Relaxed point defects in Cu3Sn (P63/mmc)

Each is one defect in a periodic cell, named by the atoms that it adds and removes. Nearby atoms may have rearranged, and its site needn't be the most stable one. Unless it was free, the lattice is the bulk crystal's, which may come from another functional.

V in place of one Cu atom (Cu35Sn12V, net moment 2.2 μB), relaxed in r2SCAN:
48
Lattice="8.2677 4.7733 0 -8.2677 4.7733 0 2.7559 4.7733 8.5399" pbc="T T T"
Sn -0.034 3.21 1.05
V 2.756 3.232 1.067
Cu -2.765 3.292 1.068
Cu -6.963 5.523 1.077
Cu -4.06 5.523 1.058
Cu -1.486 5.523 1.068
Cu 1.444 5.546 1.076
Cu 4.068 5.546 1.059
Cu 6.998 5.523 1.067
Sn -2.722 7.983 1.085
Sn 2.756 7.958 1.067
Cu 0.009 8.066 1.067
Cu -1.492 4.044 3.199
Cu 1.444 4.032 3.233
Cu 4.056 4.039 3.239
Cu -2.779 6.244 3.192
Cu 2.759 6.226 3.186
Sn -5.509 6.337 3.244
Cu 8.286 6.281 3.197
Sn -0.023 6.374 3.205
Sn 5.528 6.367 3.206
Cu -1.243 8.841 3.21
Cu 1.31 8.78 3.206
Cu 4.202 8.775 3.202
Cu -1.465 5.521 5.34
Cu 1.465 5.521 5.335
Cu 4.052 5.513 5.343
Sn -2.741 7.932 5.326
Sn 2.741 7.932 5.349
Cu 0 8.048 5.337
Sn 8.268 7.956 5.337
Cu 5.51 8.078 5.322
Cu -1.278 10.283 5.349
Cu 1.278 10.283 5.326
Cu 4.216 10.286 5.332
Cu -5.51 8.078 5.353
Sn 5.509 6.337 7.431
Cu 4.211 8.812 7.436
Cu 6.823 8.805 7.442
Cu 2.779 6.244 7.483
Sn 0.023 6.374 7.47
Cu -4.202 8.775 7.473
Cu -1.31 8.78 7.469
Cu 1.243 8.841 7.464
Cu 9.76 8.818 7.476
Cu 5.508 10.999 7.489
Cu -0.019 11.054 7.478
Sn 2.739 11.14 7.469

V in place of one Sn atom (Cu36Sn11V, net moment 2.6 μB), relaxed in r2SCAN:
48
Lattice="8.2677 4.7733 0 -8.2677 4.7733 0 2.7559 4.7733 8.5399" pbc="T T T"
V 0 3.182 1.067
Cu -2.687 3.273 1.062
Cu 2.687 3.273 1.073
Cu -3.997 5.49 1.067
Cu -1.422 5.464 1.073
Cu 1.422 5.464 1.062
Cu 3.997 5.49 1.067
Cu -7.002 5.583 1.062
Cu 7.002 5.583 1.073
Sn -2.756 7.956 1.059
Sn 2.756 7.956 1.076
Cu 0 8.114 1.067
Cu -1.421 4.003 3.182
Cu 1.421 4.002 3.182
Cu 4.045 4.031 3.195
Cu 2.753 6.239 3.197
Cu -2.757 6.261 3.195
Sn 0.002 6.342 3.187
Cu 8.267 6.315 3.182
Sn -5.532 6.374 3.187
Sn 5.531 6.377 3.187
Cu -1.288 8.801 3.195
Cu 1.27 8.816 3.197
Cu 4.244 8.812 3.197
Cu -1.475 5.52 5.336
Cu 1.477 5.512 5.337
Cu 4.043 5.51 5.339
Sn -2.756 7.956 5.337
Sn 2.756 7.956 5.334
Sn 8.268 7.956 5.341
Cu -5.506 8.064 5.336
Cu -0.006 8.064 5.339
Cu 5.512 8.07 5.337
Cu -1.287 10.283 5.336
Cu 1.279 10.285 5.337
Cu 4.231 10.293 5.339
Cu 2.756 6.315 7.493
Sn 0.02 6.374 7.488
Sn 5.493 6.377 7.488
Cu -4.224 8.801 7.48
Cu -1.289 8.804 7.48
Cu 1.335 8.776 7.493
Cu 4.177 8.776 7.493
Cu 6.78 8.812 7.478
Cu 9.753 8.816 7.478
Cu 0.002 11.012 7.478
Cu 5.513 11.034 7.48
Sn 2.754 11.115 7.488
